Relaxed surfaces of Hf3Pd3Al2 (P63/mcm)

Miller indices refer to the conventional cell with roughly a = 7.9 Å, c = 5.3 Å. A slab's termination, or an adsorbate's site, needn't be the most stable one. Unless it was free, the lattice is the bulk crystal's, which may come from another functional.

A (10-10) slab (8 Al, 12 Hf and 12 Pd atoms), relaxed in RPBE:
32
Lattice="5.2911 0 0 0 7.9547 0 0 0 27.4391" pbc="T T F"
Pd 3.968 1.631 7.617
Pd 1.323 6.324 7.617
Al 0 3.977 8.015
Al 2.646 3.977 8.015
Hf 1.323 1.032 8.569
Hf 3.968 6.923 8.569
Hf 3.968 1.945 10.251
Pd 1.323 3.216 10.297
Pd 3.968 4.738 10.297
Hf 1.323 6.01 10.251
Hf 1.323 0.992 11.986
Hf 3.968 6.963 11.986
Al 0 3.977 12.586
Al 2.646 3.977 12.586
Pd 3.968 1.601 13.048
Pd 1.323 6.354 13.048
Pd 1.323 2.377 14.391
Pd 3.968 5.578 14.391
Al 0 0 14.853
Al 2.646 0 14.853
Hf 3.968 2.985 15.453
Hf 1.323 4.969 15.453
Pd 3.968 0.761 17.142
Pd 1.323 7.194 17.142
Hf 1.323 2.032 17.188
Hf 3.968 5.922 17.188
Hf 3.968 2.945 18.87
Hf 1.323 5.009 18.87
Al 0 0 19.424
Al 2.646 0 19.424
Pd 1.323 2.346 19.822
Pd 3.968 5.608 19.822

A (10-10) slab with H added as an adsorbate (8 Al, 1 H, 12 Hf and 12 Pd atoms), relaxed in RPBE with the first 22 atoms held:
33
Lattice="5.2911 0 0 0 7.9547 0 0 0 27.4391" pbc="T T F"
Pd 3.968 1.631 6.367
Pd 1.323 6.324 6.367
Al 0 3.977 6.765
Al 2.646 3.977 6.765
Hf 1.323 1.032 7.319
Hf 3.968 6.923 7.319
Hf 3.968 1.945 9.001
Pd 1.323 3.216 9.047
Pd 3.968 4.738 9.047
Hf 1.323 6.01 9.001
Hf 1.323 0.992 10.736
Hf 3.968 6.963 10.736
Al 0 3.977 11.336
Al 2.646 3.977 11.336
Pd 3.968 1.601 11.798
Pd 1.323 6.354 11.798
Pd 1.323 2.377 13.141
Pd 3.968 5.578 13.141
Al 0 0 13.603
Al 2.646 0 13.603
Hf 3.968 2.985 14.203
Hf 1.323 4.969 14.203
Pd 3.969 0.781 15.899
Hf 1.33 2.012 15.92
Hf 3.953 5.938 15.934
Pd 1.314 7.172 15.905
Hf 3.992 2.973 17.645
Hf 1.288 4.996 17.655
Al 2.631 0.042 18.164
Al 5.277 0.011 18.174
Pd 1.333 2.306 18.605
Pd 3.907 5.696 18.589
H 0.1 3.815 18.973

A (10-10) slab with H added as an adsorbate (8 Al, 1 H, 12 Hf and 12 Pd atoms), relaxed in RPBE with the first 22 atoms held:
33
Lattice="5.2911 0 0 0 7.9547 0 0 0 27.4391" pbc="T T F"
Pd 3.968 1.631 6.367
Pd 1.323 6.324 6.367
Al 0 3.977 6.765
Al 2.646 3.977 6.765
Hf 1.323 1.032 7.319
Hf 3.968 6.923 7.319
Hf 3.968 1.945 9.001
Pd 1.323 3.216 9.047
Pd 3.968 4.738 9.047
Hf 1.323 6.01 9.001
Hf 1.323 0.992 10.736
Hf 3.968 6.963 10.736
Al 0 3.977 11.336
Al 2.646 3.977 11.336
Pd 3.968 1.601 11.798
Pd 1.323 6.354 11.798
Pd 1.323 2.377 13.141
Pd 3.968 5.578 13.141
Al 0 0 13.603
Al 2.646 0 13.603
Hf 3.968 2.985 14.203
Hf 1.323 4.969 14.203
Pd 3.968 0.725 15.873
Hf 1.323 2.021 15.936
Pd 1.323 7.162 15.868
Hf 3.968 5.899 15.964
Hf 3.968 2.876 17.676
Hf 1.323 4.996 17.651
Al 2.648 0.014 18.131
Al 5.288 0.014 18.131
Pd 1.323 2.346 18.581
Pd 3.968 5.626 18.566
H 3.968 1.191 18.99

A (10-10) slab with CO added as an adsorbate (8 Al, 1 C, 12 Hf, 1 O and 12 Pd atoms), relaxed in RPBE with the first 22 atoms held:
34
Lattice="5.2911 0 0 0 7.9547 0 0 0 27.4391" pbc="T T F"
Pd 3.968 1.631 6.367
Pd 1.323 6.324 6.367
Al 0 3.977 6.765
Al 2.646 3.977 6.765
Hf 1.323 1.032 7.319
Hf 3.968 6.923 7.319
Hf 3.968 1.945 9.001
Pd 1.323 3.216 9.047
Pd 3.968 4.738 9.047
Hf 1.323 6.01 9.001
Hf 1.323 0.992 10.736
Hf 3.968 6.963 10.736
Al 0 3.977 11.336
Al 2.646 3.977 11.336
Pd 3.968 1.601 11.798
Pd 1.323 6.354 11.798
Pd 1.323 2.377 13.141
Pd 3.968 5.578 13.141
Al 0 0 13.603
Al 2.646 0 13.603
Hf 3.968 2.985 14.203
Hf 1.323 4.969 14.203
Pd 3.962 0.775 15.854
Hf 1.337 2.011 15.935
Hf 3.953 5.937 15.941
Pd 1.306 7.156 15.904
Hf 3.997 2.954 17.716
Hf 1.312 4.941 17.733
Al 2.629 0.012 18.105
Al 5.246 0.014 18.066
Pd 1.32 2.125 18.62
Pd 3.853 5.759 18.64
C 5.141 3.962 19.192
O 0.755 4.678 19.813

A (10-10) slab with CO added as an adsorbate (8 Al, 1 C, 12 Hf, 1 O and 12 Pd atoms), relaxed in RPBE with the first 22 atoms held:
34
Lattice="5.2911 0 0 0 7.9547 0 0 0 27.4391" pbc="T T F"
Pd 3.968 1.631 6.367
Pd 1.323 6.324 6.367
Al 0 3.977 6.765
Al 2.646 3.977 6.765
Hf 1.323 1.032 7.319
Hf 3.968 6.923 7.319
Hf 3.968 1.945 9.001
Pd 1.323 3.216 9.047
Pd 3.968 4.738 9.047
Hf 1.323 6.01 9.001
Hf 1.323 0.992 10.736
Hf 3.968 6.963 10.736
Al 0 3.977 11.336
Al 2.646 3.977 11.336
Pd 3.968 1.601 11.798
Pd 1.323 6.354 11.798
Pd 1.323 2.377 13.141
Pd 3.968 5.578 13.141
Al 0 0 13.603
Al 2.646 0 13.603
Hf 3.968 2.985 14.203
Hf 1.323 4.969 14.203
Pd 3.969 0.779 15.87
Hf 3.968 5.94 15.942
Pd 1.323 7.187 15.898
Hf 1.323 2.036 15.963
Hf 1.322 5.038 17.623
Hf 3.969 2.983 17.666
Al 2.649 0.051 18.159
Al 5.289 0.052 18.161
Pd 1.324 2.358 18.59
Pd 3.969 5.718 18.613
C 3.933 3.552 19.817
O 3.916 3.768 20.973
